Relaxed surfaces of Hf2Pt6Ta (P4/mmm)

Miller indices refer to the conventional cell with roughly a = 4.0 Å, c = 36.2 Å. A slab's termination, or an adsorbate's site, needn't be the most stable one. Unless it was free, the lattice is the bulk crystal's, which may come from another functional.

A (001) slab (8 Hf, 24 Pt and 4 Ta atoms), relaxed in r2SCAN with the first 24 atoms held:
36
Lattice="4.0126 0 0 0 4.0126 0 0 0 49.3499" pbc="T T F"
Pt 2.006 0 13.599
Pt 0 2.006 13.599
Ta 0 0 15.576
Ta 2.006 2.006 15.579
Pt 2.006 0 17.558
Pt 0 2.006 17.558
Hf 0 0 19.597
Pt 2.006 2.006 19.647
Pt 2.006 0 21.619
Pt 0 2.006 21.619
Hf 0 0 23.641
Pt 2.006 2.006 23.591
Pt 2.006 0 25.68
Pt 0 2.006 25.68
Ta 0 0 27.662
Ta 2.006 2.006 27.659
Pt 2.006 0 29.639
Pt 0 2.006 29.639
Hf 0 0 31.686
Pt 2.006 2.006 31.725
Pt 2.006 0 33.697
Pt 0 2.006 33.697
Hf 0 0 35.738
Pt 2.006 2.006 35.656
Hf 0 0 7.513
Pt 2.006 2.006 7.601
Pt 2.006 0 9.53
Pt 0 2.006 9.53
Pt 2.006 2.006 11.516
Hf 0 0 11.554
Pt 2.006 0 37.741
Pt 0 2.006 37.741
Hf 0 0 39.801
Hf 2.006 2.006 39.795
Pt 2.006 0 41.69
Pt 0 2.006 41.69

A (001) slab (8 Hf, 24 Pt and 4 Ta atoms), relaxed in r2SCAN with the first 24 atoms held:
36
Lattice="4.0126 0 0 0 4.0126 0 0 0 49.3127" pbc="T T F"
Hf 0 0 13.499
Pt 2.006 2.006 13.548
Pt 2.006 0 15.52
Pt 0 2.006 15.52
Hf 0 0 17.542
Pt 2.006 2.006 17.492
Pt 2.006 0 19.581
Pt 0 2.006 19.581
Ta 0 0 21.563
Ta 2.006 2.006 21.56
Pt 2.006 0 23.54
Pt 0 2.006 23.54
Hf 0 0 25.587
Pt 2.006 2.006 25.626
Pt 2.006 0 27.598
Pt 0 2.006 27.598
Hf 0 0 29.639
Pt 2.006 2.006 29.557
Pt 2.006 0 31.649
Pt 0 2.006 31.649
Hf 0 0 33.7
Hf 2.006 2.006 33.7
Pt 2.006 0 35.751
Pt 0 2.006 35.751
Pt 2.006 0 7.627
Pt 0 2.006 7.627
Ta 0 0 9.444
Ta 2.006 2.006 9.503
Pt 2.006 0 11.448
Pt 0 2.006 11.448
Hf 0 0 37.766
Pt 2.006 2.006 37.838
Pt 2.006 0 39.811
Pt 0 2.006 39.811
Pt 2.006 2.006 41.738
Hf 0 0 41.814

A (100) slab (24 Hf, 72 Pt and 12 Ta atoms), relaxed in r2SCAN with the first 36 atoms held:
108
Lattice="4.0126 0 0 0 36.3596 0 0 0 25.0314" pbc="T T F"
Hf 2.006 0 11.513
Pt 0 2.051 11.513
Pt 2.006 4.143 11.513
Pt 0 6.102 11.513
Pt 2.006 8.074 11.513
Pt 0 10.16 11.513
Ta 2.006 12.14 11.513
Pt 0 14.119 11.513
Pt 2.006 16.208 11.513
Pt 0 18.18 11.513
Pt 2.006 20.152 11.513
Pt 0 22.241 11.513
Ta 2.006 24.22 11.513
Pt 0 26.2 11.513
Pt 2.006 28.286 11.513
Pt 0 30.257 11.513
Pt 2.006 32.217 11.513
Pt 0 34.308 11.513
Hf 0 0 13.519
Pt 2.006 2.051 13.519
Hf 0 4.061 13.519
Pt 2.006 6.102 13.519
Hf 0 8.113 13.519
Pt 2.006 10.16 13.519
Ta 0 12.137 13.519
Pt 2.006 14.119 13.519
Hf 0 16.158 13.519
Pt 2.006 18.18 13.519
Hf 0 20.201 13.519
Pt 2.006 22.241 13.519
Ta 0 24.223 13.519
Pt 2.006 26.2 13.519
Hf 0 28.247 13.519
Pt 2.006 30.257 13.519
Hf 0 32.299 13.519
Pt 2.006 34.308 13.519
Hf 2.006 0 6.98
Pt 0 1.861 7.449
Pt 0 34.498 7.449
Pt 2.006 4.02 7.593
Pt 0 6.076 7.618
Pt 2.006 8.129 7.609
Pt 0 10.264 7.595
Ta 2.006 12.128 7.552
Pt 0 14.001 7.593
Pt 2.006 16.131 7.606
Pt 0 18.18 7.615
Pt 2.006 20.229 7.606
Pt 0 22.359 7.593
Ta 2.006 24.231 7.552
Pt 0 26.095 7.595
Pt 2.006 28.231 7.609
Pt 0 30.283 7.618
Pt 2.006 32.34 7.593
Hf 0 0 9.306
Hf 0 4.028 9.393
Hf 0 8.1 9.41
Hf 0 16.16 9.409
Hf 0 20.199 9.409
Hf 0 28.26 9.41
Hf 0 32.332 9.393
Pt 2.006 1.897 9.467
Pt 2.006 6.073 9.49
Ta 0 12.134 9.5
Pt 2.006 18.18 9.494
Ta 0 24.225 9.5
Pt 2.006 30.287 9.49
Pt 2.006 34.462 9.467
Pt 2.006 10.209 9.555
Pt 2.006 14.058 9.552
Pt 2.006 22.302 9.552
Pt 2.006 26.15 9.555
Pt 0 1.993 15.518
Pt 0 6.082 15.547
Pt 0 10.166 15.498
Ta 2.006 12.137 15.509
Pt 0 14.106 15.499
Pt 0 18.18 15.543
Pt 0 22.254 15.499
Ta 2.006 24.222 15.509
Pt 0 26.194 15.498
Pt 0 30.277 15.547
Pt 0 34.367 15.518
Pt 2.006 4.076 15.609
Pt 2.006 8.083 15.577
Pt 2.006 16.186 15.575
Pt 2.006 20.173 15.575
Pt 2.006 28.277 15.577
Pt 2.006 32.284 15.609
Hf 2.006 0 15.67
Pt 2.006 10.194 17.427
Pt 2.006 14.077 17.43
Pt 2.006 22.282 17.43
Pt 2.006 26.166 17.427
Pt 2.006 1.939 17.542
Hf 0 4.032 17.51
Pt 2.006 6.087 17.493
Hf 0 8.131 17.498
Hf 0 16.143 17.504
Pt 2.006 18.18 17.489
Hf 0 20.217 17.504
Hf 0 28.229 17.498
Pt 2.006 30.273 17.493
Hf 0 32.328 17.51
Pt 2.006 34.421 17.542
Ta 0 12.137 17.565
Ta 0 24.223 17.565
Hf 0 0 18.07

A (101) slab (24 Hf, 72 Pt and 12 Ta atoms), relaxed in r2SCAN with the first 38 atoms held:
108
Lattice="4.0126 0 0 0 36.5804 0 0 0 26.9592" pbc="T T F"
Pt 2.006 7.365 11.488
Pt 2.006 25.602 11.482
Pt 0 9.438 11.717
Hf 0 27.636 11.707
Ta 2.006 11.407 11.934
Pt 2.006 29.635 11.928
Pt 0 13.373 12.151
Hf 0 31.664 12.151
Pt 2.006 15.45 12.381
Pt 2.006 33.661 12.372
Pt 0 17.41 12.597
Hf 0 35.7 12.597
Pt 2.006 1.158 12.822
Pt 2.006 19.37 12.813
Hf 0 3.156 13.042
Pt 0 21.446 13.042
Pt 2.006 5.185 13.266
Ta 2.006 23.413 13.259
Hf 0 7.183 13.487
Pt 0 25.382 13.477
Pt 2.006 9.218 13.711
Pt 2.006 27.455 13.705
Ta 0 11.183 13.928
Pt 0 29.415 13.922
Pt 2.006 13.153 14.146
Pt 2.006 31.362 14.137
Hf 0 15.18 14.369
Pt 0 33.441 14.366
Pt 2.006 17.19 14.591
Hf 2.006 35.48 14.591
Pt 0 0.938 14.816
Hf 0 19.199 14.813
Pt 2.006 3.018 15.046
Pt 2.006 21.226 15.037
Pt 0 4.965 15.26
Ta 0 23.196 15.254
Pt 2.006 6.925 15.477
Pt 2.006 25.162 15.471
Pt 2.006 7.774 7.734
Pt 0 9.983 7.831
Hf 0 28.243 7.918
Ta 2.006 11.817 8.002
Pt 2.006 30.075 8.011
Hf 0 36.202 8.075
Pt 0 13.675 8.237
Hf 0 32.174 8.185
Pt 2.006 34.198 8.384
Pt 2.006 15.802 8.493
Pt 0 17.844 8.727
Pt 2.006 1.458 8.797
Pt 2.006 19.888 8.946
Hf 0 3.562 9.059
Pt 2.006 5.495 9.219
Pt 0 21.993 9.176
Ta 2.006 23.969 9.298
Hf 0 7.577 9.43
Pt 0 25.782 9.434
Pt 2.006 27.834 9.672
Pt 2.006 9.709 9.797
Ta 0 11.623 9.94
Pt 0 29.888 9.96
Pt 2.006 31.892 10.086
Pt 2.006 13.532 10.197
Hf 0 15.634 10.283
Pt 0 33.95 10.389
Hf 2.006 35.94 10.462
Pt 2.006 17.635 10.59
Hf 0 19.656 10.73
Pt 0 1.32 10.829
Pt 2.006 3.398 10.962
Pt 2.006 21.758 11.078
Pt 0 5.368 11.253
Ta 0 23.655 11.26
Pt 0 9.03 15.675
Hf 0 27.202 15.823
Ta 2.006 10.966 15.901
Pt 2.006 29.206 15.938
Pt 0 12.927 16.112
Hf 0 31.236 16.264
Pt 2.006 14.971 16.409
Pt 2.006 33.364 16.415
Pt 0 16.953 16.597
Pt 2.006 0.574 16.826
Pt 2.006 18.924 16.825
Hf 0 35.233 16.778
Pt 0 20.984 16.99
Hf 0 2.677 17.092
Ta 2.006 22.971 17.205
Pt 2.006 4.873 17.297
Hf 0 6.759 17.511
Pt 0 24.832 17.503
Pt 2.006 8.83 17.592
Pt 2.006 26.994 17.649
Pt 0 29.015 17.821
Ta 0 10.723 17.937
Pt 2.006 12.68 18.028
Pt 2.006 31.055 18.048
Hf 0 14.734 18.336
Pt 0 33.199 18.425
Pt 2.006 16.738 18.529
Pt 0 0.321 18.819
Hf 0 18.726 18.799
Pt 2.006 2.504 18.89
Pt 2.006 20.741 18.902
Pt 0 4.47 19.026
Hf 2.006 35.021 19.094
Ta 0 22.613 19.245
Pt 2.006 24.264 19.482

A (103) slab (24 Hf, 72 Pt and 12 Ta atoms), relaxed in r2SCAN with the first 42 atoms held:
108
Lattice="4.0126 0 0 0 38.3005 0 0 0 26.4698" pbc="T T F"
Pt 2.006 5.861 11.338
Pt 2.006 12.234 11.334
Pt 2.006 18.591 11.326
Pt 2.006 24.961 11.321
Pt 2.006 31.309 11.309
Pt 2.006 37.82 11.351
Ta 0 20.473 11.949
Pt 0 26.832 11.941
Pt 0 1.379 11.967
Ta 0 7.738 11.959
Pt 0 14.106 11.954
Hf 0 33.256 11.954
Pt 2.006 3.251 12.587
Pt 2.006 9.62 12.582
Pt 2.006 15.978 12.574
Pt 2.006 22.35 12.57
Pt 2.006 28.692 12.556
Pt 2.006 35.203 12.599
Pt 0 5.231 13.242
Hf 0 11.556 13.223
Pt 0 17.961 13.23
Hf 0 24.293 13.213
Pt 0 30.678 13.214
Hf 0 37.111 13.23
Pt 2.006 26.202 13.845
Pt 2.006 0.748 13.872
Ta 2.006 7.111 13.865
Pt 2.006 13.475 13.858
Ta 2.006 19.839 13.852
Hf 2.006 32.625 13.858
Hf 0 2.657 14.504
Pt 0 8.989 14.487
Hf 0 15.394 14.494
Pt 0 21.719 14.475
Hf 0 28.14 14.487
Pt 0 34.573 14.503
Pt 2.006 4.6 15.147
Pt 2.006 10.972 15.143
Pt 2.006 17.33 15.135
Pt 2.006 23.7 15.13
Pt 2.006 30.048 15.118
Pt 2.006 36.558 15.161
Pt 2.006 33.635 7.291
Pt 2.006 7.526 7.624
Pt 2.006 20.243 7.61
Hf 0 35.394 7.695
Ta 0 9.12 8.193
Ta 0 21.828 8.185
Pt 0 2.714 8.321
Pt 0 15.356 8.321
Pt 0 28.064 8.32
Pt 2.006 4.56 8.83
Pt 2.006 17.229 8.834
Pt 2.006 36.725 8.841
Pt 2.006 10.871 8.9
Pt 2.006 23.59 8.889
Pt 2.006 29.949 8.864
Hf 0 0.231 9.337
Hf 0 12.835 9.346
Hf 0 25.551 9.338
Pt 0 6.59 9.427
Pt 0 19.301 9.417
Pt 0 31.972 9.478
Hf 2.006 33.892 9.771
Pt 2.006 1.978 10.012
Pt 2.006 14.631 9.976
Pt 2.006 27.342 9.961
Ta 2.006 8.362 10.104
Ta 2.006 21.082 10.09
Pt 0 35.691 10.546
Hf 0 3.959 10.627
Hf 0 16.661 10.607
Hf 0 29.395 10.606
Pt 0 10.234 10.723
Pt 0 22.958 10.71
Ta 0 19.189 15.745
Pt 0 25.59 15.74
Pt 0 0.116 15.767
Ta 0 6.458 15.759
Pt 0 12.861 15.753
Hf 0 31.864 15.896
Pt 2.006 8.28 16.323
Pt 2.006 21.009 16.31
Pt 2.006 14.774 16.437
Pt 2.006 27.491 16.421
Pt 2.006 33.718 16.394
Pt 2.006 2.034 16.458
Pt 0 4.012 17.12
Hf 0 10.288 17.094
Pt 0 16.75 17.109
Hf 0 23.016 17.082
Hf 0 35.78 17.081
Pt 0 29.44 17.174
Ta 2.006 5.769 17.624
Ta 2.006 18.504 17.614
Pt 2.006 12.341 17.737
Pt 2.006 25.057 17.726
Pt 2.006 37.878 17.736
Hf 0 1.346 18.104
Hf 0 14.103 18.094
Pt 0 20.354 18.144
Hf 0 26.805 18.096
Hf 2.006 31.065 18.109
Pt 0 7.622 18.156
Pt 0 33.001 18.263
Pt 2.006 9.801 18.706
Pt 2.006 22.521 18.695
Pt 2.006 35.318 18.694
